Relaxed structures: amorphous Ni84Si16

A learned potential made each cell by melting and quenching, and DFT then relaxed it at 0 K.

A cell of the glass, with its volume free (Ni84Si16), relaxed in r2SCAN:
100
Lattice="10.2333 0 0 0 10.2333 0 0 0 10.2333" pbc="T T T"
Si 8.442 2.175 0.051
Ni 2.086 3.383 0.175
Si 0.026 5.762 0.337
Ni 7.862 6.542 0.265
Ni 5.844 8.047 0.264
Ni 4.207 10.11 0.54
Si 4.575 2.035 0.622
Ni 6.634 0.313 0.698
Ni 1.904 9.497 0.669
Ni 0.298 2.046 1.014
Ni 4.968 5.781 1.031
Ni 9.798 7.953 1.006
Ni 2.508 5.57 1.157
Ni 3.699 7.849 1.309
Ni 2.597 1.504 1.543
Ni 8.998 4.098 1.514
Ni 6.61 2.549 1.657
Ni 8.563 0.925 1.997
Ni 3.973 3.659 1.977
Ni 7.68 8.718 1.993
Ni 6.676 4.781 2.203
Ni 1.573 7.827 2.348
Si 5.433 9.355 2.278
Ni 0.489 10.078 2.313
Ni 1.531 3.657 2.44
Ni 0.258 5.817 2.592
Ni 8.229 6.469 2.591
Ni 5.835 7.203 2.711
Ni 4.751 1.29 2.861
Ni 3.051 9.768 2.893
Si 9.882 2.659 3.175
Si 9.643 8.322 3.288
Ni 4.569 5.395 3.473
Si 2.356 5.534 3.45
Ni 1.601 1.539 3.611
Ni 3.522 7.565 3.685
Ni 7.606 2.184 3.791
Si 5.603 3.348 3.775
Ni 8.661 4.361 3.863
Ni 7.229 10.123 3.892
Ni 9.534 0.667 4.17
Ni 3.239 3.26 4.298
Ni 7.285 7.828 4.446
Ni 6.794 5.521 4.474
Ni 5.056 9.271 4.491
Ni 1.217 7.238 4.597
Ni 0.768 4.421 4.724
Ni 9.3 6.459 4.679
Ni 1.31 9.644 4.655
Si 3.348 0.725 4.954
Ni 5.684 1.341 5.082
Si 5.217 7.048 5.246
Ni 9.048 8.992 5.371
Ni 9.369 2.643 5.54
Ni 3.092 6.184 5.618
Ni 4.862 4.536 5.693
Ni 6.949 3.355 5.769
Ni 1.577 2.198 5.859
Ni 3.074 8.593 5.862
Ni 7.911 0.867 6.127
Si 8.697 4.792 6.19
Si 2.367 4.25 6.384
Ni 6.745 8.999 6.433
Ni 0.008 0.523 6.465
Ni 3.999 2.394 6.53
Ni 0.561 5.999 6.647
Ni 0.71 8.406 6.642
Ni 8.589 7.131 6.717
Ni 6.546 5.856 6.816
Ni 4.611 10.117 6.776
Ni 2.283 0.357 7.193
Si 6.129 1.561 7.321
Ni 0.251 3.761 7.293
Ni 4.845 7.632 7.466
Ni 2.363 7.179 7.73
Ni 5.79 3.803 7.825
Ni 3.884 5.216 7.778
Ni 8.181 2.981 7.881
Ni 9.049 9.201 7.855
Ni 2.378 2.928 8.182
Ni 8.463 5.375 8.392
Ni 7.152 7.67 8.387
Ni 10.225 1.65 8.462
Ni 7.883 0.701 8.654
Ni 4.163 1.33 8.698
Ni 10.005 7.184 8.73
Si 1.035 9.266 8.701
Ni 5.835 9.714 8.726
Ni 3.4 9.093 8.823
Ni 1.597 5.218 8.893
Ni 5.888 5.874 9.093
Ni 1.969 1.046 9.53
Ni 6.271 2.232 9.475
Si 3.822 6.745 9.498
Ni 9.957 3.774 9.564
Ni 4.352 4.011 9.776
Si 8.005 8.899 9.983
Ni 7.248 4.23 10.1
Ni 1.716 7.4 10.075
Ni 9.797 10.218 10.194

A cell of the glass, with its volume free (Ni84Si16), relaxed in r2SCAN:
100
Lattice="10.2552 0 0 0 10.2552 0 0 0 10.2552" pbc="T T T"
Ni 7.21 6.017 0.025
Si 8.774 2.043 0.067
Ni 0.469 3.233 0.131
Si 2.472 1.828 0.181
Ni 7.264 3.694 0.21
Ni 6.659 1.294 0.274
Ni 2.921 4.026 0.4
Ni 8.564 10.078 0.384
Ni 5.083 5.013 0.522
Ni 4.313 8.331 0.513
Ni 4.375 0.692 0.886
Ni 3.086 6.279 1.041
Si 0.446 9.405 1.005
Si 0.909 5.229 1.12
Si 6.467 9.301 1.206
Ni 8.266 7.861 1.499
Si 5.413 2.82 1.65
Ni 8.822 5.346 1.721
Ni 0 1.419 1.829
Ni 5.884 7.048 1.861
Ni 2.447 8.492 1.948
Ni 2.263 0.575 2.028
Ni 0.363 7.288 1.969
Ni 8.018 2.537 2.247
Ni 1.993 2.977 2.215
Ni 6.629 4.75 2.267
Ni 6.124 0.833 2.59
Ni 10.119 3.736 2.664
Ni 4.636 9.207 2.694
Ni 8.546 10.25 2.713
Ni 4.137 4.464 2.756
Si 3.891 6.987 3.023
Ni 1.86 5.392 3.119
Ni 3.922 1.902 3.316
Ni 0.622 9.594 3.277
Ni 7.71 6.509 3.474
Ni 6.833 8.815 3.63
Si 9.131 8.2 3.729
Ni 6.162 3.042 3.788
Ni 9.978 6.088 3.963
Ni 1.414 1.575 4.059
Ni 1.803 7.657 4.074
Ni 8.233 4.296 4.151
Ni 5.633 5.84 4.188
Ni 3.046 9.924 4.162
Ni 9.351 2.105 4.279
Si 7.385 1.068 4.37
Si 2.63 3.581 4.362
Ni 5.185 0.537 4.865
Ni 0.466 4.011 4.935
Ni 3.372 5.923 4.935
Ni 4.814 8.184 4.973
Ni 9.292 10.032 5.048
Ni 4.653 3.929 5.299
Ni 6.979 7.226 5.609
Ni 0.02 7.996 5.739
Ni 1.379 9.971 5.677
Ni 3.081 1.829 5.877
Ni 1.23 6.05 5.889
Ni 7.035 9.655 5.936
Ni 6.4 2.436 5.993
Si 2.803 7.898 6.052
Ni 6.807 4.78 6.156
Ni 8.978 5.867 6.176
Ni 0.593 2.027 6.322
Si 8.722 3.54 6.329
Ni 8.388 1.367 6.485
Ni 2.661 4.262 6.639
Ni 3.77 9.865 6.575
Ni 4.896 6.139 6.775
Ni 8.479 8.236 7.226
Si 5.733 0.724 7.35
Ni 0.374 4.331 7.321
Ni 4.596 2.94 7.419
Ni 5.806 8.373 7.423
Ni 9.947 10.204 7.403
Si 1.874 0.652 7.694
Ni 2.697 6.515 7.831
Si 7.134 6.472 7.84
Ni 1.479 8.67 7.768
Ni 0.104 6.714 7.914
Ni 7.072 2.45 8.345
Ni 9.536 2.454 8.282
Ni 7.749 0.063 8.382
Ni 2.039 2.797 8.428
Ni 6.052 4.587 8.522
Ni 8.526 4.765 8.503
Ni 3.684 8.535 8.523
Ni 3.839 0.964 8.64
Si 3.79 4.722 8.677
Ni 1.414 5.176 9.206
Ni 5.065 6.755 9.17
Ni 9.789 8.665 9.25
Ni 5.582 9.748 9.352
Ni 7.372 8.181 9.466
Ni 0.449 0.834 9.611
Ni 4.823 2.772 9.776
Ni 1.553 7.52 9.956
Ni 2.426 9.766 10.039
Ni 9.575 6.424 10.065

A cell of the glass, with its volume free (Ni84Si16), relaxed in r2SCAN:
100
Lattice="10.2406 0 0 0 10.2406 0 0 0 10.2406" pbc="T T T"
Ni 1.876 4.244 0.02
Si 6.365 2.659 0.171
Ni 4.156 3.435 0.174
Ni 9.051 6.941 0.223
Ni 7.397 9.113 0.319
Ni 5.628 0.502 0.437
Ni 1.148 6.589 0.464
Ni 8.501 0.988 0.562
Ni 9.834 4.657 0.551
Ni 5.074 8.121 0.644
Ni 9.811 9.14 0.554
Si 3.446 10.006 0.956
Ni 7.312 4.564 1.089
Ni 2.633 1.932 1.239
Ni 5.159 5.473 1.468
Ni 7.199 7.097 1.616
Ni 1.559 8.817 1.628
Ni 0.353 0.925 1.821
Ni 3.124 6.82 1.775
Ni 8.942 2.917 1.854
Ni 0.948 3.386 2.142
Ni 5.286 3.076 2.21
Ni 3.153 4.364 2.226
Ni 6.952 1.353 2.338
Si 6.165 9.293 2.338
Ni 8.43 9.652 2.435
Ni 9.718 7.662 2.547
Ni 4.614 0.808 2.635
Ni 8.93 5.46 2.635
Ni 1.125 5.735 2.586
Ni 3.679 8.84 2.885
Ni 5.197 7.192 3.045
Ni 2.319 0.439 3.159
Si 6.758 5.644 3.296
Ni 7.312 3.508 3.529
Si 8.91 1.522 3.587
Ni 0.188 9.824 3.663
Ni 3.413 2.582 3.821
Ni 1.54 7.876 3.778
Ni 7.438 7.904 3.84
Ni 0.882 1.976 4.08
Ni 3.229 6.164 4.114
Ni 5.031 4.417 4.205
Ni 1.67 4.231 4.284
Ni 5.832 1.861 4.408
Ni 9.505 3.906 4.387
Ni 5.498 9.183 4.527
Si 0.128 6.127 4.605
Ni 7.59 0.017 4.669
Ni 3.906 0.571 5.023
Ni 9.443 8.236 5.016
Ni 8.127 6.035 5.143
Si 3.351 8.328 5.082
Ni 5.66 6.666 5.314
Ni 1.745 9.966 5.542
Ni 9.781 0.741 5.627
Ni 7.87 2.272 5.691
Si 6.815 4.252 5.702
Si 3.338 4.498 5.772
Ni 2.336 2.477 6.034
Si 0.153 2.871 6.142
Ni 1.324 7.478 6.107
Ni 7.235 8.351 6.215
Ni 4.756 2.719 6.291
Ni 1.144 5.096 6.479
Ni 3.515 6.614 6.538
Ni 5.925 0.615 6.629
Ni 4.703 8.793 6.767
Ni 8.874 4.399 6.884
Si 8.079 0.015 6.962
Ni 5.182 4.974 7.016
Ni 9.463 6.777 7.044
Ni 10.211 9.206 7.061
Ni 3.429 0.764 7.271
Ni 6.972 6.387 7.395
Ni 1.094 1.051 7.625
Ni 2.472 8.842 7.648
Ni 9.086 1.965 7.759
Ni 6.817 3.266 7.803
Ni 3.309 4.046 8.128
Ni 0.822 3.484 8.204
Ni 2.19 6.281 8.4
Ni 4.703 7.09 8.539
Ni 8.491 8.386 8.51
Ni 6.249 8.992 8.477
Ni 4.929 1.997 8.645
Ni 7.155 0.961 8.827
Si 0.119 5.581 8.759
Ni 0.581 7.998 8.913
Si 9.679 0.17 9.01
Ni 8.163 5.259 9.037
Si 2.588 2.109 9.118
Ni 4.176 9.808 9.051
Ni 5.741 4.898 9.336
Si 6.778 6.994 9.634
Ni 8.41 3.071 9.654
Ni 1.694 0.034 9.786
Ni 2.848 8.046 9.927
Ni 0.386 2.178 10.119
Si 3.622 5.709 10.05

A cell of the glass, with its volume free (Ni84Si16), relaxed in r2SCAN:
100
Lattice="10.2496 0 0 0 10.2496 0 0 0 10.2496" pbc="T T T"
Ni 0.829 8.65 0.022
Ni 8.904 1.674 0.097
Ni 7.709 5.884 0.116
Ni 10.201 6.175 0.091
Ni 2.541 2.132 0.624
Ni 2.107 6.864 0.649
Si 2.037 4.488 0.683
Si 8.968 8.17 0.72
Ni 4.257 7.932 0.753
Ni 6.574 2.04 0.923
Ni 5.44 9.957 1.044
Ni 9.653 4.002 1.246
Si 5.618 5.897 1.33
Ni 6.781 7.886 1.295
Ni 4.415 3.64 1.378
Ni 7.792 10.133 1.504
Ni 2.245 9.851 1.618
Si 4.223 1.373 1.807
Ni 0.554 2.109 1.843
Ni 7.154 4.199 1.887
Ni 10.084 10.138 1.936
Ni 8.891 6.185 2.049
Ni 3.376 5.716 2.285
Ni 0.541 7.834 2.272
Ni 0.866 5.469 2.417
Ni 8.531 1.916 2.537
Si 2.812 7.9 2.662
Ni 2.309 3.567 2.788
Ni 6.261 1.146 3.054
Ni 4.989 7.403 3.075
Ni 8.653 8.36 3.07
Ni 4.188 9.748 3.177
Ni 2.323 1.259 3.287
Ni 7.078 6.416 3.347
Ni 5.278 4.868 3.429
Ni 6.533 9.138 3.378
Ni 8.894 4.039 3.558
Ni 4.385 2.604 3.705
Ni 1.627 9.365 4.017
Si 6.716 3.238 4.057
Ni 0.284 2.32 4.211
Ni 9.6 0.079 4.294
Ni 1.553 6.825 4.296
Ni 9.409 6.176 4.354
Si 0.887 4.494 4.502
Ni 3.186 5.127 4.683
Ni 3.52 8.072 4.939
Si 10.073 8.2 4.904
Ni 8.325 1.957 4.986
Si 3.48 0.401 5.096
Ni 2.449 2.83 5.087
Ni 7.555 7.864 5.215
Ni 5.244 6.464 5.295
Ni 5.766 1.494 5.369
Ni 7.267 5.2 5.351
Si 7.531 10.123 5.352
Ni 5.403 9.364 5.476
Ni 5.031 3.944 5.677
Ni 1.309 0.702 5.955
Ni 9.294 4.204 5.974
Ni 1.601 8.278 6.336
Ni 1.006 5.685 6.419
Ni 7.087 3.105 6.562
Si 3.099 6.511 6.645
Ni 3.754 1.928 6.743
Ni 9.014 6.645 6.651
Ni 9.486 9.226 6.79
Ni 0.901 3.088 6.909
Ni 2.963 4.226 6.965
Si 6.727 6.767 7.058
Ni 4.783 7.902 7.213
Ni 3.404 9.822 7.235
Ni 8.07 0.885 7.318
Ni 7.062 8.952 7.477
Ni 5.616 0.644 7.571
Ni 4.891 5.474 7.762
Si 0.021 1.147 7.894
Si 5.184 3.213 7.85
Ni 9.012 2.95 7.968
Ni 7.421 4.904 8.015
Ni 1.269 9.602 8.201
Ni 9.802 5.11 8.305
Ni 0.494 7.364 8.257
Ni 2.238 1.605 8.405
Ni 6.919 2.277 8.839
Ni 1.864 5.449 8.771
Ni 8.43 7.433 8.791
Ni 2.921 7.742 8.777
Si 5.021 9.189 9.07
Ni 3.381 3.588 9.188
Ni 9.175 9.707 9.174
Ni 5.942 7.083 9.284
Ni 6.963 0.029 9.528
Ni 0.697 3.226 9.505
Ni 4.692 1.591 9.673
Ni 5.873 4.252 9.833
Ni 3.077 10.034 9.755
Si 8.169 3.77 9.935
Ni 3.971 5.721 10.033
Ni 0.8 0.761 10.121

A cell of the glass, with its volume free (Ni84Si16), relaxed in r2SCAN:
100
Lattice="10.2457 0 0 0 10.2457 0 0 0 10.2457" pbc="T T T"
Si 9.267 1.142 0.041
Si 2.312 6.533 0.162
Ni 3.066 1.754 0.353
Ni 2.647 4.223 0.545
Ni 7.144 1.883 0.638
Ni 10.243 6.956 0.702
Ni 4.144 7.846 0.698
Ni 8.149 8.208 0.717
Ni 0.76 2.636 0.762
Ni 4.89 3.484 0.993
Ni 6.016 9.38 1.102
Si 4.99 1.164 1.41
Si 9.732 4.618 1.447
Ni 0.824 10.236 1.362
Ni 7.287 4.293 1.483
Ni 6.149 6.498 1.559
Ni 8.298 0.113 1.886
Ni 1.983 7.932 1.919
Ni 3.535 9.806 1.955
Ni 8.97 2.563 2.092
Ni 3.801 5.99 2.096
Ni 1.445 5.552 2.187
Ni 8.438 6.318 2.278
Ni 2.165 1.49 2.593
Ni 9.792 8.596 2.572
Ni 6.196 2.525 2.72
Ni 3.386 3.768 2.795
Ni 7.281 8.283 2.854
Si 5.506 4.703 2.972
Ni 0.93 3.345 3.09
Ni 4.875 8.02 3.072
Ni 6.115 0.041 3.212
Ni 10.179 0.874 3.464
Si 1.728 9.543 3.48
Ni 4.228 1.413 3.621
Ni 9.868 5.237 3.746
Ni 7.846 1.616 3.919
Ni 7.577 4.229 3.939
Ni 0.986 7.243 3.924
Ni 6.526 6.43 4.128
Si 3.18 6.903 4.097
Si 9.424 3.02 4.442
Ni 8.84 7.302 4.399
Ni 8.282 9.701 4.4
Ni 1.862 5.008 4.648
Si 2.903 2.872 4.69
Ni 4.254 9.607 4.738
Ni 5.511 3.067 4.889
Ni 4.289 5.08 4.949
Si 6.4 8.645 5.07
Ni 1.981 0.768 5.16
Ni 0.123 9.176 5.163
Ni 6.295 0.774 5.419
Ni 2.347 8.473 5.577
Ni 9.554 1.122 5.817
Ni 0.936 3.048 5.757
Ni 4.736 7.327 5.787
Ni 9.082 4.752 5.933
Ni 6.551 4.969 6.016
Ni 4.126 1.451 6.063
Ni 7.671 2.663 6.063
Ni 0.229 6.749 6.077
Ni 7.734 7.141 6.367
Ni 2.62 6.328 6.499
Ni 3.137 3.681 6.77
Ni 7.813 9.687 6.806
Si 3.887 9.43 7.028
Si 1.174 1.387 7.231
Si 0.933 4.86 7.19
Ni 5.568 3.021 7.34
Si 9.816 8.52 7.27
Ni 4.687 5.393 7.434
Ni 5.736 0.511 7.62
Ni 5.928 8.408 7.564
Ni 9.757 3.017 7.722
Ni 1.648 9.467 7.682
Si 7.785 4.125 7.805
Ni 9.51 0.446 8.11
Ni 9.251 5.869 8.067
Ni 3.297 1.188 8.213
Ni 6.697 6.079 8.185
Ni 7.594 1.894 8.397
Ni 3.703 7.548 8.423
Ni 1.083 7.178 8.488
Ni 2.657 5.301 8.595
Ni 8.196 7.911 8.634
Ni 1.749 3.056 8.738
Si 4.035 3.516 9.01
Ni 4.519 9.692 9.45
Ni 7.319 9.989 9.419
Ni 1.196 0.839 9.463
Ni 5.321 1.738 9.489
Ni 6.382 4.008 9.49
Ni 0.524 4.94 9.687
Ni 6.11 7.679 9.755
Ni 10.032 9.054 9.759
Ni 8.81 3.447 9.931
Ni 4.685 5.691 9.939
Ni 2.246 8.954 9.986
Ni 8.055 5.91 10.165
